Relaxed structures: Fm-3m Al(111) on P212121 As2O5(101)

12 cells of Al(111) on 1 of As2O5(101), with [01-1] along [010]; the film is strained by +0.8% and +0.5% in the plane and −0.3% along its normal. The learned potential PET-MAD placed the film on the substrate, for up to three pairs of terminations. DFT then relaxed up to 6 Å on each side of the interface, with the rest of the substrate held and the rest of the film rigid, and the same atoms of each slab alone.

The interface (Al72As40O100), relaxed in r2SCAN+rVV10:
212
Lattice="8.477 0 0 0 9.8183 0 0 0 48" pbc="T T F"
As 1.404 9.415 6.928
O 1.813 1.319 7.245
O 5.272 8.39 7.269
O 7.635 3.137 7.351
O 4.232 0.938 8.016
O 8.443 9.268 8.011
O 2.526 8.623 8.062
O 1.896 3.56 8.268
O 6.393 6.059 8.334
As 4.225 9.027 8.295
As 2.942 2.106 8.363
O 4.34 3.249 8.393
O 4.961 5.98 8.444
As 0.158 3.443 8.558
O 0.06 4.979 9.348
As 4.604 4.565 9.449
O 0.106 2.148 9.743
As 8.228 8.951 9.673
O 6.617 9.401 9.912
O 2.72 1.589 9.977
As 7.144 5.91 10.03
O 8.396 7.29 9.995
O 4.175 8.697 9.989
O 6.1 4.337 10.181
O 3.306 4.872 10.456
O 0.942 9.674 10.613
O 5.849 6.895 10.782
As 1.25 1.683 11.041
As 5.539 8.612 11.202
O 5.129 0.58 11.624
O 1.542 3.382 11.578
O 7.606 5.354 11.696
O 4.192 2.954 12.019
O 8.257 1.602 12.11
As 2.944 4.275 12.242
O 2.308 0.93 12.348
O 1.901 5.788 12.3
O 4.268 8.068 12.415
O 6.918 8.707 12.36
As 3.958 1.348 12.546
O 4.421 5.242 12.784
As 0.28 5.743 12.822
As 4.519 6.768 13.499
O 0.182 7.269 13.537
As 8.197 1.344 13.775
O 0.039 4.415 13.872
O 6.565 1.788 14.013
O 2.683 3.81 13.959
O 6.151 6.72 14.001
As 7.186 8.237 14.083
O 4.056 1.098 14.213
O 8.438 9.553 14.298
O 3.315 7.101 14.626
O 0.924 2.098 14.676
O 5.794 9.145 14.753
As 1.291 3.865 15.086
As 5.529 1.015 15.321
O 5.162 2.783 15.731
O 1.555 5.554 15.654
O 7.553 7.598 15.781
O 4.2 5.146 16.109
O 8.294 3.783 16.194
As 2.948 6.462 16.325
O 6.922 1.07 16.448
O 2.326 3.093 16.394
O 1.912 7.979 16.406
O 4.277 0.465 16.535
As 3.958 3.537 16.632
O 4.421 7.43 16.87
As 0.28 7.931 16.908
As 4.519 8.956 17.585
O 0.182 9.457 17.623
As 8.197 3.532 17.861
O 2.683 5.998 18.045
O 0.039 6.603 17.958
O 6.565 3.976 18.099
O 6.151 8.909 18.087
As 7.186 0.607 18.169
O 4.056 3.286 18.299
O 8.438 1.923 18.384
O 3.315 9.289 18.712
O 5.794 1.515 18.839
O 0.924 4.286 18.762
As 1.291 6.053 19.172
As 5.529 3.203 19.407
O 1.555 7.742 19.74
O 5.162 4.971 19.817
O 7.553 9.787 19.867
O 4.2 7.334 20.195
O 8.294 5.971 20.28
As 2.948 8.65 20.411
O 1.912 0.348 20.492
O 6.922 3.259 20.535
O 2.326 5.281 20.48
O 4.277 2.653 20.622
As 3.958 5.725 20.718
As 0.28 0.301 20.994
O 4.421 9.618 20.956
As 4.519 1.326 21.671
O 0.182 1.827 21.709
As 8.229 5.728 21.932
O 6.595 6.191 22.094
O 2.679 8.243 22.15
O 0.035 8.86 22.116
O 6.134 1.305 22.221
As 7.199 2.815 22.251
O 8.456 4.12 22.436
O 4.069 5.515 22.384
O 3.229 1.572 22.725
O 0.986 6.475 22.761
O 5.81 3.759 22.894
As 1.29 8.225 23.31
As 5.586 5.467 23.41
O 5.274 7.221 23.843
O 1.592 0.062 24.021
O 7.589 2.24 23.997
O 4.285 9.551 24.244
As 3.006 1.038 24.487
O 7.018 5.441 24.469
O 2.457 7.407 24.524
O 8.463 7.946 24.493
O 1.911 2.55 24.578
O 4.56 2.094 24.734
O 4.414 4.979 24.749
As 4.038 7.941 24.716
As 0.301 2.582 25.135
As 4.655 3.523 25.594
O 0.306 4.174 25.793
O 2.909 0.77 26.223
As 7.293 5.115 26.175
As 0.165 8.417 26.207
O 6.22 3.564 26.258
O 8.417 1.569 26.426
O 4.247 7.736 26.392
O 6.839 8 26.45
O 3.547 3.53 26.844
O 0.713 6.894 26.944
As 5.521 8.622 27.414
Al 2.91 1.994 27.494
Al 0.382 1.725 28.183
Al 0.972 6.515 28.648
O 5.31 7.204 28.604
O 0.872 0.047 28.771
Al 3.721 6.749 29.514
Al 8.049 4.231 29.601
Al 2.352 4.278 29.604
Al 6.755 6.688 29.649
Al 2.325 9.164 29.634
Al 3.939 1.629 29.849
Al 6.632 1.794 29.757
Al 5.17 4.192 29.752
Al 7.994 9.135 29.764
Al 0.981 3.365 31.928
Al 3.805 8.266 31.93
Al 2.382 0.925 31.988
Al 8.058 0.949 32.017
Al 3.778 3.371 32.018
Al 6.638 3.373 32.015
Al 2.396 5.815 31.986
Al 5.211 5.841 31.955
Al 8.055 5.789 32.009
Al 6.627 8.246 31.993
Al 0.984 8.262 31.955
Al 5.251 0.866 32.054
Al 0.976 0.109 34.303
Al 3.802 0.109 34.303
Al 6.627 0.109 34.303
Al 2.389 2.564 34.303
Al 5.215 2.564 34.303
Al 8.04 2.564 34.303
Al 0.976 5.019 34.303
Al 3.802 5.019 34.303
Al 6.627 5.019 34.303
Al 2.389 7.473 34.303
Al 5.215 7.473 34.303
Al 8.04 7.473 34.303
Al 0.976 1.746 36.593
Al 3.802 1.746 36.593
Al 6.627 1.746 36.593
Al 2.389 4.2 36.593
Al 5.215 4.2 36.593
Al 8.04 4.2 36.593
Al 0.976 6.655 36.593
Al 3.802 6.655 36.593
Al 6.627 6.655 36.593
Al 2.389 9.11 36.593
Al 5.215 9.11 36.593
Al 8.04 9.11 36.593
Al 2.392 0.927 38.878
Al 5.218 0.927 38.878
Al 8.043 0.927 38.878
Al 0.979 3.381 38.878
Al 3.805 3.381 38.878
Al 6.63 3.381 38.878
Al 2.392 5.836 38.878
Al 5.218 5.836 38.878
Al 8.043 5.836 38.878
Al 0.979 8.29 38.878
Al 3.805 8.29 38.878
Al 6.63 8.29 38.878
Al 0.978 0.104 41.189
Al 3.804 0.104 41.189
Al 6.629 0.104 41.189
Al 2.391 2.558 41.189
Al 5.216 2.558 41.189
Al 8.042 2.558 41.189
Al 0.978 5.013 41.189
Al 3.804 5.013 41.189
Al 6.629 5.013 41.189
Al 2.391 7.468 41.189
Al 5.216 7.468 41.189
Al 8.042 7.468 41.189

The strained slab of Fm-3m Al(111) alone (Al72), relaxed in r2SCAN+rVV10:
72
Lattice="8.477 0 0 0 9.8183 0 0 0 25.6" pbc="T T F"
Al 0.951 1.671 7.056
Al 3.776 1.671 7.056
Al 6.602 1.671 7.056
Al 2.364 4.126 7.056
Al 5.189 4.126 7.056
Al 8.015 4.126 7.056
Al 0.951 6.58 7.056
Al 3.776 6.58 7.056
Al 6.602 6.58 7.056
Al 2.364 9.035 7.056
Al 5.189 9.035 7.056
Al 8.015 9.035 7.056
Al 2.363 0.873 9.399
Al 5.189 0.873 9.399
Al 8.014 0.873 9.399
Al 0.95 3.327 9.399
Al 3.776 3.327 9.399
Al 6.601 3.327 9.399
Al 2.363 5.782 9.399
Al 5.189 5.782 9.399
Al 8.014 5.782 9.399
Al 0.95 8.236 9.399
Al 3.776 8.236 9.399
Al 6.601 8.236 9.399
Al 0.949 0.055 11.655
Al 3.775 0.055 11.655
Al 6.601 0.055 11.655
Al 2.362 2.509 11.655
Al 5.188 2.509 11.655
Al 8.014 2.509 11.655
Al 0.949 4.964 11.655
Al 3.775 4.964 11.655
Al 6.601 4.964 11.655
Al 2.362 7.418 11.655
Al 5.188 7.418 11.655
Al 8.014 7.418 11.655
Al 0.949 1.691 13.945
Al 3.775 1.691 13.945
Al 6.601 1.691 13.945
Al 2.362 4.146 13.945
Al 5.188 4.146 13.945
Al 8.014 4.146 13.945
Al 0.949 6.6 13.945
Al 3.775 6.6 13.945
Al 6.601 6.6 13.945
Al 2.362 9.055 13.945
Al 5.188 9.055 13.945
Al 8.014 9.055 13.945
Al 2.365 0.872 16.23
Al 5.191 0.872 16.23
Al 8.017 0.872 16.23
Al 0.953 3.327 16.23
Al 3.778 3.327 16.23
Al 6.604 3.327 16.23
Al 2.365 5.781 16.23
Al 5.191 5.781 16.23
Al 8.017 5.781 16.23
Al 0.953 8.236 16.23
Al 3.778 8.236 16.23
Al 6.604 8.236 16.23
Al 0.951 0.049 18.541
Al 3.777 0.049 18.541
Al 6.603 0.049 18.541
Al 2.364 2.504 18.541
Al 5.19 2.504 18.541
Al 8.015 2.504 18.541
Al 0.951 4.958 18.541
Al 3.777 4.958 18.541
Al 6.603 4.958 18.541
Al 2.364 7.413 18.541
Al 5.19 7.413 18.541
Al 8.015 7.413 18.541
